Relaxed crystal structures

Fe2Te (P63/mcm), relaxed in r2SCAN:
{"group": "P6_3/mcm", "cell": {"a": 9.638, "c": 4.256}, "sites": [["Fe", "12j", 0.6568, 0.1812, 0.25], ["Te", "6g", 0.3204, 0, 0.25]]}

NaFe12Sb6 (P-31m), relaxed in r2SCAN:
{"group": "P-31m", "cell": {"a": 9.403, "c": 4.26}, "sites": [["Na", "1a", 0, 0, 0], ["Fe", "12l", 0.6573, 0.1753, 0.2494], ["Sb", "6k", 0.3183, 0, 0.2551]]}

KFe12Sb6 (P-31m), relaxed in r2SCAN:
{"group": "P-31m", "cell": {"a": 9.567, "c": 4.279}, "sites": [["K", "1a", 0, 0, 0], ["Fe", "12l", 0.6625, 0.1814, 0.2483], ["Sb", "6k", 0.3325, 0, 0.2583]]}

KFe12Sn6 (P-31m), relaxed in r2SCAN:
{"group": "P-31m", "cell": {"a": 9.682, "c": 4.248}, "sites": [["K", "1a", 0, 0, 0], ["Fe", "12l", 0.6764, 0.1896, 0.2487], ["Sn", "6k", 0.3451, 0, 0.2548]]}

NaFe12As6 (P-31m), relaxed in r2SCAN:
{"group": "P-31m", "cell": {"a": 8.887, "c": 4.177}, "sites": [["Na", "1a", 0, 0, 0], ["Fe", "12l", 0.6653, 0.1694, 0.2496], ["As", "6k", 0.333, 0, 0.2527]]}

Fe5Ge2As2 (P42/m), relaxed in r2SCAN:
{"group": "P4_2/m", "cell": {"a": 9.046, "c": 3.124}, "sites": [["Fe", "2c", 0, 0.5, 0], ["Fe", "4j", 0.1972, 0.6199, 0.5], ["Fe", "4j", 0.879, 0.6996, 0.5], ["As", "4j", 0.0618, 0.7762, 0], ["Ge", "4j", 0.7103, 0.5584, 0]]}

Fe3Co2As4 (P42/m), relaxed in r2SCAN:
{"group": "P4_2/m", "cell": {"a": 8.99, "c": 3.277}, "sites": [["Fe", "2c", 0, 0.5, 0], ["Fe", "4j", 0.1906, 0.6043, 0.5], ["Co", "4j", 0.8948, 0.7013, 0.5], ["As", "4j", 0.0672, 0.775, 0], ["As", "4j", 0.7256, 0.5739, 0]]}

KFe12As6 (P-31m), relaxed in r2SCAN:
{"group": "P-31m", "cell": {"a": 8.963, "c": 4.199}, "sites": [["K", "1a", 0, 0, 0], ["Fe", "12l", 0.668, 0.1717, 0.2487], ["As", "6k", 0.3425, 0, 0.2552]]}

Fe5As2Te2 (P42/m), relaxed in r2SCAN:
{"group": "P4_2/m", "cell": {"a": 9.121, "c": 3.862}, "sites": [["Fe", "2c", 0, 0.5, 0], ["Fe", "4j", 0.1926, 0.5965, 0.5], ["Fe", "4j", 0.9154, 0.6429, 0.5], ["Te", "4j", 0.0883, 0.7778, 0], ["As", "4j", 0.7325, 0.5625, 0]]}

Fe5Sb2Te2 (P42/m), relaxed in r2SCAN:
{"group": "P4_2/m", "cell": {"a": 9.419, "c": 3.958}, "sites": [["Fe", "2c", 0, 0.5, 0], ["Fe", "4j", 0.1723, 0.5873, 0.5], ["Fe", "4j", 0.9213, 0.6494, 0.5], ["Te", "4j", 0.0897, 0.773, 0], ["Sb", "4j", 0.7205, 0.5727, 0]]}
